Relaxed structures from a DFT study of Si3Ge (P-4m2) with Ga on 12.5% of the Ge sites (1.5×10²¹ cm⁻³); ordered alloy, periodic array of neutral dopants, at the undoped r2SCAN lattice

They can include metastable forms, forms that only their symmetry keeps from distorting, and reference structures, such as a clean host or a free molecule. Many lattices were held, and may come from another functional.

A doped cell (GaGe7Si24), relaxed in r2SCAN on the undoped crystal's lattice:
{"group": "I-42m", "cell": {"a": 10.99, "c": 10.985}, "sites": [["Ga", "2a", 0, 0, 0], ["Ge", "2b", 0, 0, 0.5], ["Ge", "4c", 0, 0.5, 0], ["Ge", "8i", 0.2498, 0.2498, 0.0009], ["Si", "8i", 0.1243, 0.1243, 0.1275], ["Si", "8i", 0.1248, 0.1248, 0.6279], ["Si", "16j", 0.001, 0.25, 0.2501], ["Si", "16j", 0.1246, 0.3747, 0.8726]]}
